Relaxed point defects in MoB3 (R-3m)

Each is one defect in a periodic cell, named by the atoms that it adds and removes. Nearby atoms may have rearranged, and its site needn't be the most stable one. Unless it was free, the lattice is the bulk crystal's, which may come from another functional.

Nb in place of one Mo atom (B72Mo23Nb), relaxed in r2SCAN:
96
Lattice="0 0 -9.3531 5.2049 9.0152 0 5.2049 -9.0152 0" pbc="T T T"
B 4.336 1.511 -9.352
B 3.477 2.999 -9.352
Mo 2.604 -4.507 -7.812
Mo 5.208 -3.004 -7.775
Nb 0.003 0.002 -7.803
Mo 5.208 0.002 -7.812
Mo 2.606 1.504 -7.777
Mo 7.81 1.504 -7.776
Mo 2.606 4.509 -7.812
Mo 5.208 6.011 -7.777
B 4.346 -7.504 -6.213
B 6.069 -7.504 -6.213
B 3.474 -6 -6.229
B 6.941 -6 -6.229
B 4.336 -4.513 -6.235
B 6.079 -4.513 -6.235
B 1.745 -3.007 -6.229
B 3.464 -3.004 -6.235
B 6.95 -3.004 -6.234
B 8.669 -3.007 -6.229
B 0.879 -1.499 -6.213
B 4.336 -1.494 -6.235
B 6.079 -1.494 -6.234
B 9.536 -1.499 -6.213
B 1.741 -0.007 -6.213
B 3.479 -0.004 -6.23
B 6.935 -0.004 -6.229
B 8.675 -0.007 -6.213
B 4.349 1.505 -6.233
B 6.066 1.505 -6.232
B 3.478 3.013 -6.233
B 6.937 3.013 -6.232
B 4.337 4.501 -6.232
B 6.078 4.501 -6.232
Mo 5.207 -3.004 -4.694
Mo 2.613 1.509 -4.694
Mo 7.803 1.508 -4.694
Mo 5.208 3.007 -4.654
Mo 5.207 6.003 -4.694
Mo 5.207 -5.992 -4.643
Mo 2.62 -1.51 -4.643
Mo 7.796 -1.509 -4.643
B 4.334 -4.497 -3.114
B 6.081 -4.497 -3.114
B 3.478 -3.013 -3.114
B 6.938 -3.013 -3.114
B 4.351 -1.501 -3.114
B 6.064 -1.501 -3.114
B 1.736 0.009 -3.123
B 3.48 0.008 -3.12
B 6.936 0.009 -3.12
B 8.68 0.009 -3.122
B 0.875 1.499 -3.122
B 4.336 1.497 -3.114
B 6.079 1.497 -3.114
B 9.54 1.498 -3.122
B 1.747 3.009 -3.12
B 3.465 3.007 -3.114
B 6.95 3.006 -3.114
B 8.667 3.009 -3.12
B 4.336 4.515 -3.114
B 6.079 4.515 -3.114
B 3.476 6.002 -3.119
B 6.94 6.002 -3.12
B 4.348 7.513 -3.122
B 6.068 7.513 -3.122
Mo 5.207 -6.006 -1.587
Mo 2.607 -1.502 -1.588
Mo 7.808 -1.502 -1.588
Mo 0.003 0.002 -1.564
Mo 5.208 3.007 -1.577
Mo 2.603 -4.507 -1.537
Mo 5.208 0.003 -1.537
Mo 2.606 4.509 -1.537
B 4.34 -7.499 -0.014
B 6.075 -7.499 -0.014
B 3.474 -6.018 -0.007
B 4.348 -4.507 -0.002
B 6.067 -4.508 -0.001
B 1.73 -2.998 -0.007
B 3.476 -2.997 -0.001
B 6.939 -2.996 -0.002
B 0.881 -1.507 -0.014
B 4.335 -1.507 -0.001
B 6.08 -1.508 -0.002
B 9.534 -1.507 -0.014
B 1.748 -0.005 -0.014
B 3.464 0.006 -0.008
B 6.951 0.005 -0.007
B 8.667 -0.005 -0.014
B 6.079 1.511 0.001
B 1.737 2.997 -0.008
B 6.938 2.999 0.001
B 4.348 4.509 0.001
B 6.066 4.509 0.001
B 3.48 6.017 -0.007
